Relaxed point defects in LiZn6Al17Te32 (P2)

Each is one defect in a periodic cell, named by the atoms that it adds and removes. Nearby atoms may have rearranged, and its site needn't be the most stable one. Unless it was free, the lattice is the bulk crystal's, which may come from another functional.

Li in place of one Zn atom (Al34Li3Te64Zn11, charge -1), relaxed in r2SCAN:
112
Lattice="-0.0002 11.9116 -12.1069 0.0002 11.9116 12.1069 12.1139 11.9116 0.0002" pbc="T T T"
Te 7.612 19.438 -10.675
Te 4.618 16.297 -10.556
Te 10.481 22.211 -10.617
Te 1.488 13.522 -10.482
Al 3.038 11.96 -9.112
Al 12.039 20.829 -9.077
Al 9.066 23.747 -9.101
Te 4.605 13.481 -7.629
Te 1.409 16.285 -7.645
Te 7.492 16.279 -7.634
Te 10.634 25.38 -7.63
Te 1.557 10.368 -7.507
Te 4.49 19.41 -7.507
Te 10.537 19.398 -7.466
Te 7.62 22.25 -7.495
Al -0.001 11.918 -6.051
Al 3.033 14.911 -6.101
Al 6.063 17.849 -6.064
Al 12.112 29.756 -6.055
Al 9.075 14.919 -6.023
Al 9.074 26.824 -6.006
Te 1.581 19.41 -4.655
Te 1.58 7.486 -4.636
Te 4.488 10.335 -4.615
Te 7.62 19.406 -4.634
Te 4.482 22.245 -4.615
Te 10.55 22.275 -4.601
Te 1.477 13.469 -4.469
Te 7.495 13.497 -4.477
Te 4.596 16.297 -4.5
Te 10.685 16.294 -4.469
Te 7.507 25.395 -4.471
Te 10.697 28.2 -4.466
Zn 3.032 5.951 -3
Al 0.071 8.916 -3.03
Al 3.046 11.833 -3.004
Al 9.07 11.993 -3.008
Zn 3.045 17.897 -3.01
Zn 9.084 17.875 -3.011
Al 0.087 20.839 -3.031
Al 6.101 20.867 -3.039
Al 3.065 23.781 -2.995
Al 9.074 23.872 -2.992
Zn 9.093 29.761 -2.991
Te 4.581 13.47 -1.598
Te 10.624 13.514 -1.61
Te 1.466 16.313 -1.55
Te 7.471 16.321 -1.555
Te 4.55 25.419 -1.64
Te 10.629 25.433 -1.624
Te 1.435 4.397 -1.54
Te 1.627 10.3 -1.491
Te 7.657 10.352 -1.485
Te 10.566 19.456 -1.452
Te 1.632 22.224 -1.5
Te 7.71 22.226 -1.528
Te 7.491 28.203 -1.549
Te 10.585 31.365 -1.467
Te 4.503 7.528 -1.425
Te 4.508 19.472 -1.444
Zn 6.056 11.911 0.002
Al 3.038 14.886 0.035
Al 9.075 14.882 -0.037
Al 0.007 17.878 0.005
Al 6.056 17.91 -0.002
Al 12.109 17.879 -0.004
Li 0.011 23.812 0.008
Li 6.059 23.807 0.007
Li 12.107 23.813 -0.002
Al 3.029 26.758 -0.002
Al 9.085 26.756 0.002
Al 6.058 29.766 0.001
Te 7.602 19.473 1.446
Te 1.532 7.542 1.47
Te 4.449 10.348 1.483
Te 10.641 16.316 1.545
Te 1.549 19.456 1.458
Te 4.398 22.226 1.526
Te 10.478 22.225 1.499
Te 10.675 28.223 1.538
Te 1.496 13.513 1.611
Te 7.533 13.472 1.601
Te 4.637 16.328 1.554
Te 7.568 25.421 1.646
Zn 3.021 5.94 2.995
Al 6.052 8.927 3.026
Al 3.045 11.991 3.011
Zn 3.029 17.876 3.015
Zn 9.064 17.897 3.002
Al 12.023 20.839 3.03
Al 6.01 20.872 3.039
Al 9.05 23.781 3.001
Zn 9.084 29.774 3.003
Te 4.619 13.496 4.483
Te 1.427 16.289 4.469
Te 7.51 16.295 4.494
Te 10.645 25.368 4.493
Te 1.574 10.361 4.589
Te 4.497 19.41 4.635
Te 7.63 22.246 4.618
Te 10.53 19.411 4.653
Al 3.038 14.918 6.027
Zn 6.063 23.828 6.043
Al 0.002 11.922 6.058
Zn 6.051 11.919 6.068
Al 0.002 17.841 6.054
Al 6.053 17.851 6.063
Te 7.627 19.408 7.512
Te 10.535 22.271 7.518
Te 1.47 13.46 7.625
Te 4.62 16.284 7.632
Al 6.058 20.838 9.081
